Relaxed crystal structures

Pb3Te2Br2 (R-3m), relaxed in r2SCAN+rVV10:
{"group": "R-3m", "cell": {"a": 4.534, "c": 40.834}, "sites": [["Pb", "3a", 0, 0, 0], ["Pb", "6c", 0, 0, 0.427], ["Te", "6c", 0, 0, 0.2867], ["Br", "6c", 0, 0, 0.1322]]}

Pb3Te2Br2 (R-3m), relaxed in vdW-DF-cx:
{"group": "R-3m", "cell": {"a": 4.512, "c": 41.022}, "sites": [["Pb", "3a", 0, 0, 0], ["Pb", "6c", 0, 0, 0.4265], ["Te", "6c", 0, 0, 0.287], ["Br", "6c", 0, 0, 0.1319]]}

Pb5S2Br6 (C2/m), relaxed in r2SCAN+rVV10:
{"group": "C2/m", "cell": {"a": 13.662, "b": 4.271, "c": 14.028, "beta": 99.52}, "sites": [["Pb", "2a", 0, 0, 0], ["Pb", "4i", 0.1193, 0, 0.4555], ["Pb", "4i", 0.2099, 0, 0.7722], ["S", "4i", 0.2792, 0, 0.6017], ["Br", "4i", 0.1268, 0, 0.1966], ["Br", "4i", 0.3659, 0, 0.06], ["Br", "4i", 0.4242, 0, 0.3467]]}

Pb2CdO2Br2 (C2/m), relaxed in r2SCAN+rVV10:
{"group": "C2/m", "cell": {"a": 12.37, "b": 3.88, "c": 7.968, "beta": 123.25}, "sites": [["Pb", "4i", 0.1864, 0, 0.7704], ["Cd", "2a", 0, 0, 0], ["O", "4i", 0.1935, 0, 0.0651], ["Br", "4i", 0.4292, 0, 0.6914]]}

Pb3O2Br2 (C2/m), relaxed in r2SCAN+rVV10:
{"group": "C2/m", "cell": {"a": 13.465, "b": 3.9, "c": 8.425, "beta": 127.26}, "sites": [["Pb", "4i", 0.1755, 0, 0.7748], ["Pb", "2a", 0, 0, 0], ["O", "4i", 0.2054, 0, 0.0712], ["Br", "4i", 0.4203, 0, 0.6647]]}

PbSBr (C2/m), relaxed in r2SCAN+rVV10:
{"group": "C2/m", "cell": {"a": 9.66, "b": 4.578, "c": 8.142, "beta": 95.18}, "sites": [["Pb", "4i", 0.1757, 0, 0.2621], ["S", "4i", 0.4004, 0, 0.5365], ["Br", "4i", 0.137, 0, 0.8465]]}
